Relaxed point defects in Ca2SiO4 (P21/c)

Each is one defect in a periodic cell, named by the atoms that it adds and removes. Nearby atoms may have rearranged, and its site needn't be the most stable one. Unless it was free, the lattice is the bulk crystal's, which may come from another functional.

N in place of one O atom (Ca32NO63Si16, charge -1), loosely relaxed in r2SCAN:
112
Lattice="-7.3014 0 -9.7487 8.3341 -9.6364 -0.1622 -8.3341 -9.6364 0.1622" pbc="T T T"
O -8.908 -15.706 -9.538
O -8.933 -6.046 -9.535
O -8.278 -12.612 -9.357
O -8.262 -2.979 -9.392
Ca -4.039 -11.702 -9.21
Ca -0.464 -10.427 -9.163
Si -7.527 -16.441 -9.055
Ca -12.352 -11.71 -9.079
Ca -8.78 -10.397 -9.037
Si -7.572 -6.771 -8.983
O 0.626 -8.4 -8.935
Ca -4.697 -5.491 -8.9
Ca -4.726 -15.168 -8.848
O -7.779 -8.368 -8.727
O -3.562 -7.529 -8.608
O -11.925 -7.538 -8.545
O -2.88 -13.557 -8.39
O -5.044 -9.765 -8.43
O -11.17 -13.542 -8.295
O -13.365 -9.776 -8.338
O -10.794 -9.955 -8.065
O -2.477 -9.969 -8.144
Si -3.731 -8.959 -7.867
O -6.944 -15.621 -7.76
Si -12.055 -8.96 -7.782
Ca -8.551 -13.996 -7.656
O -7.057 -5.984 -7.647
Ca -8.566 -4.29 -7.622
O 0.168 -10.868 -6.966
Ca 1.795 -9.232 -7.05
Ca -6.578 -9.134 -6.886
Si -3.07 -13.794 -6.771
O -8.161 -10.788 -6.817
Si -3.062 -4.095 -6.836
O -4.328 -5.084 -6.57
O -4.318 -14.815 -6.523
O -1.76 -4.89 -6.255
O -1.754 -14.594 -6.209
O -12.215 -8.759 -6.161
O -3.922 -8.748 -6.244
O -3.218 -2.664 -6.089
O -3.238 -12.388 -5.985
O -7.372 -13.171 -5.795
Ca -2.095 -10.365 -5.804
Ca -10.38 -10.316 -5.732
O -7.416 -3.573 -5.713
Si 0.737 -11.613 -5.619
Ca -2.775 -16.551 -5.472
Ca -6.354 -15.224 -5.547
Si -7.573 -11.583 -5.508
Ca -2.671 -6.881 -5.513
Ca -6.304 -5.562 -5.525
O 1.51 -7.799 -5.428
O -6.827 -7.764 -5.166
O 2.117 -10.869 -5.148
O -6.207 -10.844 -5.002
O -1.088 -8.461 -4.846
O -9.423 -8.398 -4.592
O -0.477 -11.482 -4.528
O -8.8 -11.47 -4.423
Si 0.272 -7.675 -4.327
O -0.034 -6.053 -4.28
Ca -4.544 -2.701 -4.26
Ca -1.021 -13.685 -4.192
Ca -4.606 -12.402 -4.177
Ca -0.979 -4.025 -4.236
Si -8.055 -7.654 -4.089
O 0.079 -15.701 -3.962
Ca -5.211 -8.906 -3.923
Ca 2.979 -8.884 -3.931
O -4.072 -6.884 -3.721
O -4.068 -16.587 -3.635
O 4.959 -10.514 -3.602
O -5.629 -14.412 -3.468
O -3.41 -10.504 -3.511
O -5.552 -4.661 -3.515
O -3.053 -14.122 -3.203
O -2.988 -4.449 -3.228
Si -4.236 -5.463 -2.958
Si -4.287 -15.157 -2.898
N 0.872 -8.235 -2.864
Ca -0.647 -10.001 -2.849
O -7.479 -8.451 -2.777
Ca -9.07 -10.094 -2.711
Ca 1.061 -5.697 -2.242
Ca 1.263 -14.93 -2.1
O -0.337 -13.301 -2.003
Si 4.795 -10.32 -1.979
O -0.287 -3.778 -2.006
Si -3.556 -10.314 -1.885
O -4.813 -9.309 -1.594
O 3.536 -9.346 -1.645
O 6.111 -9.51 -1.423
O 3.931 -5.715 -1.431
O -2.251 -9.518 -1.302
O -4.417 -5.685 -1.336
O -3.718 -11.751 -1.153
O 4.671 -11.751 -1.223
O 0.445 -10.902 -0.952
Ca -2.578 -13.756 -0.893
O -7.878 -10.956 -0.898
Ca -2.533 -4.127 -0.911
Si 0.245 -12.496 -0.697
Ca 1.5 -8.84 -0.711
Ca 5.069 -7.575 -0.681
Si 0.284 -2.916 -0.727
Ca -6.837 -8.906 -0.596
Ca -3.251 -7.557 -0.58
O 0.99 -16.327 -0.402
O 0.995 -6.648 -0.256
O 1.623 -13.237 -0.212
O 1.648 -3.563 -0.123

N in place of one O atom (Ca32NO63Si16, charge +1, atomic moments summing to 1.4 μB), loosely relaxed in r2SCAN:
112
Lattice="-7.3014 0 -9.7487 8.3341 -9.6364 -0.1622 -8.3341 -9.6364 0.1622" pbc="T T T"
N -5.724 -13.133 -9.764
O -8.909 -15.673 -9.552
O -8.919 -6.062 -9.583
O -8.333 -12.594 -9.422
O -8.286 -2.945 -9.351
Ca -0.417 -10.361 -9.17
Si -7.549 -6.799 -9.082
Si -7.536 -16.391 -9.028
Ca -12.392 -11.731 -9.012
Ca -8.853 -10.372 -9.001
Ca -3.776 -11.659 -8.886
O 0.637 -8.35 -8.916
Ca -4.755 -5.529 -8.852
Ca -4.604 -15.285 -8.843
O -7.727 -8.398 -8.802
O -3.576 -7.497 -8.664
O -2.772 -13.682 -8.451
O -5.003 -9.755 -8.461
O -11.837 -7.601 -8.522
O -2.862 -3.961 -8.431
O -13.383 -9.768 -8.303
O -2.431 -9.885 -8.143
O -10.828 -10.041 -7.978
Si -3.719 -8.902 -7.887
O -6.982 -6.012 -7.756
O -6.97 -15.568 -7.731
Si -12.053 -8.998 -7.732
Ca -8.549 -4.35 -7.658
Ca -8.566 -13.943 -7.628
O 0.16 -10.798 -6.952
Ca 1.781 -9.168 -7.03
Ca -6.575 -9.178 -6.916
Si -3.03 -13.807 -6.826
O -8.158 -10.844 -6.831
Si -3.063 -4.16 -6.804
O -4.274 -14.819 -6.551
O -4.31 -5.175 -6.534
O -3.904 -8.722 -6.262
O -1.727 -14.545 -6.191
O -3.278 -12.312 -6.229
O -1.743 -4.933 -6.217
O -12.247 -8.758 -6.115
O -3.25 -2.733 -6.06
Ca -2.04 -10.321 -5.856
O -7.367 -13.192 -5.771
O -7.388 -3.547 -5.762
Ca -10.415 -10.393 -5.679
Si 0.744 -11.592 -5.64
Ca -6.339 -5.582 -5.583
Ca -2.703 -16.551 -5.496
Ca -6.305 -15.202 -5.546
Si -7.577 -11.603 -5.495
Ca -2.733 -6.881 -5.46
O 1.52 -7.76 -5.345
O -6.817 -7.806 -5.196
O 2.114 -10.846 -5.148
O -6.206 -10.845 -5.014
O -1.076 -8.393 -4.747
O -9.421 -8.493 -4.618
O -0.483 -11.483 -4.548
O -8.794 -11.492 -4.404
Ca -4.558 -12.364 -4.306
Si 0.299 -7.638 -4.261
Ca -4.603 -2.754 -4.252
Ca -0.971 -13.687 -4.211
Si -8.075 -7.703 -4.158
Ca -1.007 -4.044 -4.191
O -0.008 -15.746 -4.129
Ca 3.11 -8.913 -4.044
O 0.083 -6.049 -3.992
Ca -5.215 -8.922 -3.914
O -4.051 -16.54 -3.693
O 4.932 -10.573 -3.587
O -4.035 -6.938 -3.598
O -5.547 -14.314 -3.544
O -3.379 -10.53 -3.479
O -5.604 -4.757 -3.535
O -2.987 -14.087 -3.192
O -3.039 -4.455 -3.183
Si -4.241 -15.109 -2.957
Ca -0.781 -10.002 -2.911
O 0.872 -8.423 -2.94
Si -4.274 -5.484 -2.916
O -7.501 -8.35 -2.758
Ca -9.063 -10.107 -2.687
Ca 1.179 -15.251 -2.262
Ca 1.257 -5.277 -2.108
O -0.185 -13.42 -2.029
Si 4.754 -10.32 -1.968
O -0.347 -3.625 -2.01
Si -3.587 -10.33 -1.852
O 3.528 -9.268 -1.738
O -4.848 -9.323 -1.604
O 6.083 -9.518 -1.428
O -4.461 -15.321 -1.334
O -2.279 -9.518 -1.281
O -4.51 -5.662 -1.29
O -3.742 -11.743 -1.08
O 4.57 -11.705 -1.138
O 0.403 -10.897 -1.079
Ca -2.59 -4.086 -0.873
Ca -2.702 -13.78 -0.829
Si 0.129 -12.449 -0.79
O -7.897 -10.882 -0.806
Ca 1.519 -8.882 -0.747
Ca 5.062 -7.549 -0.741
Si 0.236 -2.842 -0.694
Ca -6.831 -8.875 -0.554
Ca -3.265 -7.54 -0.65
O 0.985 -6.679 -0.407
O 1.015 -16.269 -0.343
O 1.604 -3.592 -0.202

N in place of one O atom (Ca32NO63Si16, charge +3, atomic moments summing to 1.5 μB), loosely relaxed in r2SCAN:
112
Lattice="-7.3014 0 -9.7487 8.3341 -9.6364 -0.1622 -8.3341 -9.6364 0.1622" pbc="T T T"
O -8.924 -15.56 -9.559
O -5.61 -13.127 -9.592
O -8.957 -6.109 -9.582
O -8.272 -12.524 -9.533
O -8.305 -2.954 -9.35
Ca -0.424 -10.376 -9.252
Si -7.568 -6.818 -9.125
Si -7.596 -16.335 -8.994
Ca -3.846 -11.753 -9
Ca -4.584 -15.208 -8.9
Ca -8.962 -10.361 -8.905
O -7.645 -8.441 -8.856
O 0.524 -8.302 -8.937
O -3.751 -7.634 -8.858
Ca -4.775 -5.543 -8.847
Ca -12.495 -11.732 -8.669
O -2.712 -13.666 -8.472
O -5.028 -9.872 -8.394
O -11.791 -7.53 -8.433
O -2.849 -4.018 -8.393
O -2.434 -9.91 -8.301
O -13.419 -9.655 -8.214
O -10.883 -10.018 -7.866
Si -3.719 -8.975 -7.939
O -6.984 -6.036 -7.801
Si -12.065 -8.917 -7.656
O -7.086 -15.582 -7.642
Ca -8.523 -4.33 -7.65
Ca -8.567 -13.845 -7.541
O 0.165 -10.815 -6.986
Ca 1.687 -9.112 -7.045
Si -3.009 -13.756 -6.853
O -8.176 -10.984 -6.852
Ca -6.612 -9.259 -6.878
Si -3.1 -4.205 -6.772
O -4.226 -14.797 -6.589
O -4.284 -5.309 -6.552
O -3.334 -12.256 -6.305
O -3.766 -8.743 -6.326
O -3.901 -18.326 -6.196
O -1.699 -14.419 -6.16
Ca -1.986 -10.402 -6.129
O -1.754 -4.885 -6.136
O -3.463 -2.757 -6.141
O -7.317 -13.232 -5.679
O -7.315 -3.518 -5.715
Ca -2.546 -16.504 -5.554
Ca -6.192 -15.197 -5.58
Si 0.748 -11.569 -5.637
Ca -10.506 -10.453 -5.597
Ca -6.361 -5.61 -5.627
Si -7.609 -11.649 -5.461
Ca -2.806 -6.867 -5.452
O 1.566 -7.762 -5.262
O -6.763 -7.831 -5.191
O 2.082 -10.771 -5.14
O -6.285 -10.824 -4.969
O -1.064 -8.398 -4.785
O -9.361 -8.58 -4.664
O -0.534 -11.466 -4.591
Ca -4.618 -12.367 -4.395
O -8.857 -11.555 -4.413
Si 0.258 -7.586 -4.363
Ca 3.383 -8.892 -4.224
Si -8.059 -7.743 -4.198
Ca -4.704 -2.797 -4.215
Ca -0.921 -13.697 -4.147
O -8.381 -6.156 -4.058
Ca -0.999 -4.081 -4.109
Ca -5.279 -8.946 -3.793
O 0.103 -6.098 -3.845
O -3.852 -16.498 -3.703
O -5.465 -14.344 -3.588
O -5.557 -4.907 -3.596
O -3.919 -7.048 -3.493
O -3.382 -0.967 -3.509
O -3.609 -10.621 -3.278
Ca -1.386 -10.029 -3.152
O -3.026 -4.5 -3.167
O -2.939 -13.99 -3.075
Si -4.147 -15.088 -2.962
N 0.877 -8.543 -2.875
Si -4.23 -5.558 -2.902
Ca -8.983 -10.158 -2.695
O -7.492 -8.302 -2.746
Ca 1.27 -15.483 -2.332
O 0.725 -9.674 -2.339
Ca 1.394 -5.133 -2.073
O 0.084 -13.516 -2.032
Si 4.772 -10.334 -2.048
O -0.276 -3.585 -1.998
O 3.557 -9.249 -1.857
Si -3.774 -10.365 -1.64
O 6.107 -9.539 -1.513
O -4.922 -9.236 -1.466
O 3.857 -5.709 -1.516
O -4.524 -5.687 -1.283
O 4.55 -11.718 -1.238
O -2.361 -9.617 -1.199
Ca -2.594 -4.097 -0.859
O -3.936 -11.713 -0.793
Ca 5.14 -7.552 -0.805
Ca -2.884 -13.719 -0.702
O -7.897 -10.864 -0.738
Si 0.302 -13.055 -0.558
Ca -3.306 -7.547 -0.621
Si 0.249 -2.83 -0.645
Ca -6.897 -8.851 -0.467
Ca 1.84 -8.661 -0.49
O 0.939 -6.633 -0.489
O 0.971 -16.216 -0.289
O 1.6 -3.579 -0.106

N in place of one O atom (Ca32NO63Si16, atomic moments summing to 0.6 μB), loosely relaxed in r2SCAN:
112
Lattice="-7.3014 0 -9.7487 8.3341 -9.6364 -0.1622 -8.3341 -9.6364 0.1622" pbc="T T T"
O -8.92 -15.691 -9.53
O -8.939 -6.06 -9.523
O -8.287 -12.6 -9.354
O -8.266 -2.978 -9.377
Ca -4.027 -11.746 -9.2
Ca -0.468 -10.418 -9.178
Ca -12.385 -11.725 -9.058
Si -7.545 -16.436 -9.047
Ca -8.793 -10.393 -8.997
Si -7.559 -6.787 -9.033
Ca -4.726 -15.17 -8.85
O 0.599 -8.396 -8.939
Ca -4.742 -5.53 -8.876
O -7.732 -8.379 -8.735
O -3.64 -7.575 -8.685
O -11.919 -7.541 -8.472
O -2.85 -13.579 -8.42
O -5.045 -9.831 -8.432
O -2.875 -3.933 -8.444
O -13.385 -9.773 -8.307
O -2.47 -9.964 -8.166
O -10.814 -9.972 -8.007
Si -3.746 -8.988 -7.895
O -6.961 -15.65 -7.729
Si -12.074 -8.974 -7.731
O -6.972 -5.979 -7.73
Ca -8.543 -13.988 -7.648
Ca -8.539 -4.317 -7.636
Ca 1.754 -9.179 -7.054
O 0.176 -10.836 -6.97
Ca -6.563 -9.168 -6.873
Si -3.047 -13.782 -6.797
O -8.155 -10.811 -6.803
Si -3.062 -4.138 -6.821
O -4.315 -5.148 -6.553
O -4.296 -14.799 -6.538
O -3.932 -8.758 -6.276
O -1.751 -4.937 -6.252
O -1.73 -14.572 -6.223
O -12.256 -8.775 -6.104
O -3.215 -2.718 -6.053
O -3.217 -12.359 -6.04
O -7.375 -13.192 -5.778
Ca -2.066 -10.346 -5.847
Ca -10.384 -10.355 -5.696
O -7.377 -3.552 -5.737
Si 0.754 -11.595 -5.634
Ca -2.722 -16.544 -5.537
Ca -6.311 -15.204 -5.549
Si -7.569 -11.602 -5.491
Ca -2.765 -6.89 -5.526
Ca -6.319 -5.573 -5.535
O 1.512 -7.794 -5.344
O -6.83 -7.773 -5.174
O 2.118 -10.839 -5.135
O -6.2 -10.859 -4.989
O -1.107 -8.396 -4.835
O -0.473 -11.479 -4.554
O -9.422 -8.418 -4.596
O -8.792 -11.486 -4.405
Si 0.24 -7.621 -4.326
Ca -0.991 -13.687 -4.201
Ca -4.551 -12.367 -4.211
Ca -1.027 -4.026 -4.232
Ca -4.569 -2.727 -4.242
Ca 3.172 -8.895 -4.076
Si -8.059 -7.665 -4.094
O 0.021 -6.028 -4.086
O 0.068 -15.71 -3.981
Ca -5.238 -8.916 -3.89
O -4.024 -16.548 -3.694
O -4.093 -6.909 -3.695
O -5.562 -14.358 -3.527
O -3.374 -10.491 -3.473
O -5.575 -4.689 -3.514
O -3.354 -0.889 -3.472
O -3.006 -14.088 -3.198
O -3.014 -4.47 -3.209
Si -4.238 -15.127 -2.942
N 0.863 -8.31 -2.873
Si -4.262 -5.484 -2.94
Ca -0.732 -10.113 -2.828
O -7.476 -8.448 -2.774
Ca -9.056 -10.104 -2.699
Ca 1.216 -5.38 -2.157
Ca 1.235 -14.937 -2.096
O -0.339 -13.274 -2.007
Si 4.789 -10.322 -2.01
O -0.335 -3.681 -2.029
Si -3.568 -10.302 -1.848
O 3.526 -9.326 -1.748
O -4.825 -9.299 -1.572
O 6.094 -9.51 -1.438
O -4.429 -15.341 -1.321
O -2.26 -9.507 -1.261
O -4.45 -5.694 -1.317
O 4.641 -11.744 -1.249
O -3.734 -11.738 -1.117
O 0.442 -10.893 -0.959
Ca -2.584 -13.742 -0.882
Ca -2.563 -4.124 -0.896
O -7.883 -10.92 -0.842
Si 0.241 -12.487 -0.689
Ca 1.553 -8.881 -0.664
Ca 5.067 -7.562 -0.711
Si 0.254 -2.879 -0.724
Ca -6.844 -8.887 -0.577
Ca -3.283 -7.551 -0.542
O 0.979 -16.319 -0.384
O 0.95 -6.679 -0.387
O 1.612 -13.237 -0.198
O 1.626 -3.61 -0.223

N in place of one O atom (Ca32NO63Si16, charge +2, atomic moments summing to 0.7 μB), loosely relaxed in r2SCAN:
112
Lattice="-7.3014 0 -9.7487 8.3341 -9.6364 -0.1622 -8.3341 -9.6364 0.1622" pbc="T T T"
O -8.974 -15.696 -9.476
Si -7.659 -6.936 -9.383
O -8.264 -12.601 -9.335
O -8.319 -2.993 -9.332
Ca -3.959 -11.841 -9.073
Ca -0.44 -10.393 -9.142
Si -7.598 -16.443 -8.999
Ca -12.415 -11.683 -9.014
Ca -8.872 -10.433 -9.005
O -7.578 -8.477 -8.954
O 0.569 -8.396 -8.901
O -3.84 -7.689 -8.913
Ca -4.569 -5.479 -8.913
Ca -4.729 -15.199 -8.843
O -2.763 -13.706 -8.476
O -11.973 -7.585 -8.531
O -6.776 -6.003 -8.403
O -2.877 -3.896 -8.367
O -5.005 -9.951 -8.333
O -2.428 -9.925 -8.184
O -13.459 -9.76 -8.192
O -10.873 -9.995 -7.955
Si -3.728 -8.993 -7.925
Si -12.116 -8.967 -7.697
Ca -8.446 -4.44 -7.711
O -7.017 -15.743 -7.623
Ca -8.548 -13.99 -7.623
Ca 1.695 -8.987 -6.954
O 0.199 -10.695 -6.918
Ca -6.563 -9.182 -6.902
Si -2.945 -13.828 -6.845
O -8.171 -10.781 -6.816
Si -3.04 -4.174 -6.752
O -4.317 -5.181 -6.552
O -4.233 -14.779 -6.517
O -1.63 -14.606 -6.255
O -3.815 -8.653 -6.325
O -3.916 -18.325 -6.232
O -3.09 -12.351 -6.179
O -1.74 -5.021 -6.223
Ca -1.996 -10.326 -5.876
O -3.114 -2.8 -5.893
O -7.343 -13.168 -5.808
O -7.344 -3.517 -5.846
Si 0.809 -11.559 -5.661
Ca -10.353 -10.364 -5.676
Ca -2.655 -16.501 -5.463
Ca -6.302 -15.188 -5.519
Si -7.54 -11.579 -5.522
Ca -6.298 -5.546 -5.505
Ca -2.777 -6.872 -5.341
O 2.189 -10.836 -5.156
O -6.843 -7.747 -5.236
O -6.148 -10.837 -5.081
O 1.53 -7.815 -4.871
O -9.413 -8.416 -4.587
O -0.398 -11.45 -4.546
Ca -4.49 -12.366 -4.403
O -8.716 -11.44 -4.395
O -1.073 -8.302 -4.448
Ca -0.93 -13.656 -4.212
Ca 3.404 -8.951 -4.213
Ca -1.126 -3.915 -4.233
Ca -4.568 -2.735 -4.166
Si -8.046 -7.659 -4.111
O 0.087 -15.7 -4.015
Si 0.207 -7.408 -4.023
O 0.114 -5.814 -3.995
Ca -5.305 -8.961 -3.86
O -3.927 -16.558 -3.586
O -5.449 -14.311 -3.609
O -4.166 -6.967 -3.569
O -3.389 -10.555 -3.459
O -5.61 -4.696 -3.531
O -3.26 -0.937 -3.465
O -2.922 -14.09 -3.191
O -3.043 -4.547 -3.173
Si -4.174 -15.094 -2.944
Si -4.332 -5.499 -2.898
Ca -0.778 -10.147 -2.78
O -7.456 -8.431 -2.787
Ca -9.066 -10.099 -2.666
N 0.376 -7.918 -2.248
Ca 1.375 -4.929 -2.187
Ca 1.217 -14.974 -2.076
O -0.312 -13.294 -1.982
Si 4.763 -10.353 -2.016
O -0.394 -3.528 -2.026
O 3.482 -9.335 -1.9
Si -3.611 -10.378 -1.834
O -4.901 -9.409 -1.568
O 6.039 -9.536 -1.402
O -4.492 -15.247 -1.322
O 4.526 -11.765 -1.266
O -2.326 -9.536 -1.255
O 0.527 -6.941 -1.273
O -4.584 -5.654 -1.283
O -3.734 -11.783 -1.048
O 0.467 -10.922 -0.99
Ca -2.523 -13.723 -0.888
Ca -2.637 -4.121 -0.876
O 0.386 -1.212 -0.891
Ca 5.043 -7.553 -0.831
Si 0.274 -12.508 -0.663
Ca -3.487 -7.607 -0.708
Si 0.187 -2.807 -0.674
Ca 1.679 -9.09 -0.562
Ca -6.868 -8.861 -0.504
O 0.921 -16.296 -0.332
O 1.583 -3.572 -0.25
O 1.63 -13.245 -0.134
O -1.747 -6.228 0.019
